Relaxed crystal structures

Nb4VGe3 (I4/mcm), relaxed in r2SCAN:
{"group": "I4/mcm", "cell": {"a": 6.54, "c": 12.101}, "sites": [["V", "4c", 0, 0, 0], ["Nb", "16l", 0.1635, 0.6635, 0.1515], ["Ge", "4a", 0, 0, 0.25], ["Ge", "8h", 0.3619, 0.8619, 0]]}

Nb4Mo3Ge (Im-3m), relaxed in r2SCAN:
{"group": "Im-3m", "cell": {"a": 6.439}, "sites": [["Ge", "2a", 0, 0, 0], ["Mo", "6b", 0, 0.5, 0.5], ["Nb", "8c", 0.25, 0.25, 0.25]]}

Nb4Co4GaGe3 (P-43m), relaxed in r2SCAN:
{"group": "P-43m", "cell": {"a": 5.678}, "sites": [["Ga", "1a", 0, 0, 0], ["Ge", "3c", 0, 0.5, 0.5], ["Nb", "1b", 0.5, 0.5, 0.5], ["Nb", "3d", 0.5, 0, 0], ["Co", "4e", 0.2523, 0.2523, 0.2523]]}

Nb8RuRh7Ge8 (F-43m), relaxed in r2SCAN:
{"group": "F-43m", "cell": {"a": 11.887}, "sites": [["Ru", "4a", 0, 0, 0], ["Rh", "4b", 0.5, 0.5, 0.5], ["Rh", "24g", -0.0006, 0.25, 0.25], ["Nb", "16e", 0.1246, 0.1246, 0.1246], ["Nb", "16e", 0.6252, 0.6252, 0.6252], ["Ge", "16e", 0.3751, 0.3751, 0.3751], ["Ge", "16e", 0.8759, 0.8759, 0.8759]]}

Nb4RuRh3Ge4 (P-43m), relaxed in r2SCAN:
{"group": "P-43m", "cell": {"a": 5.948}, "sites": [["Ru", "1a", 0, 0, 0], ["Rh", "3c", 0, 0.5, 0.5], ["Nb", "4e", 0.2498, 0.2498, 0.2498], ["Ge", "4e", 0.7523, 0.7523, 0.7523]]}

Nb8Rh8GaGe7 (F-43m), relaxed in r2SCAN:
{"group": "F-43m", "cell": {"a": 11.886}, "sites": [["Ga", "4a", 0, 0, 0], ["Ge", "4b", 0.5, 0.5, 0.5], ["Ge", "24g", -0.0006, 0.25, 0.25], ["Rh", "16e", 0.1258, 0.1258, 0.1258], ["Rh", "16e", 0.625, 0.625, 0.625], ["Nb", "24f", 0.2498, 0, 0], ["Nb", "4c", 0.25, 0.25, 0.25], ["Nb", "4d", 0.75, 0.75, 0.75]]}

Nb5Rh5GaGe4 (I-4), relaxed in r2SCAN:
{"group": "I-4", "cell": {"a": 9.403, "c": 5.941}, "sites": [["Ga", "2a", 0, 0, 0], ["Ge", "8g", 0.4002, 0.2, -0.0007], ["Nb", "2b", 0, 0, 0.5], ["Nb", "8g", 0.2997, 0.9003, -0.0001], ["Rh", "2c", 0, 0.5, 0.25], ["Rh", "8g", 0.2016, 0.1006, 0.2516]]}

Nb16Co16GaGe15 (I-43m), relaxed in r2SCAN:
{"group": "I-43m", "cell": {"a": 11.342}, "sites": [["Ga", "2a", 0, 0, 0], ["Ge", "6b", 0, 0.5, 0.5], ["Ge", "24g", 0.25, 0.25, 0.0002], ["Nb", "8c", 0.2504, 0.2504, 0.2504], ["Nb", "12d", 0.25, 0.5, 0], ["Nb", "12e", 0.2493, 0, 0], ["Co", "8c", 0.1265, 0.1265, 0.1265], ["Co", "24g", 0.3751, 0.3751, 0.1249]]}

Nb16Co16GaGe15 (P-42m), relaxed in PBEsol:
{"group": "P-42m", "cell": {"a": 11.29, "c": 5.645}, "sites": [["Ga", "1a", 0, 0, 0], ["Ge", "1d", 0.5, 0.5, 0], ["Ge", "2e", 0.5, 0, 0], ["Ge", "4n", 0.25, 0.25, 0.0003], ["Ge", "4k", 0.25, 0, 0.5], ["Ge", "4j", 0.25, 0.5, 0.5], ["Nb", "1c", 0, 0, 0.5], ["Nb", "1b", 0.5, 0.5, 0.5], ["Nb", "2f", 0.5, 0, 0.5], ["Nb", "4n", 0.2501, 0.2501, 0.5009], ["Nb", "4i", 0.2493, 0, 0], ["Nb", "4l", 0.25, 0.5, 0], ["Co", "4n", 0.1266, 0.1266, 0.2529], ["Co", "4n", 0.3752, 0.3752, 0.25], ["Co", "8o", 0.3753, 0.1251, 0.7502]]}
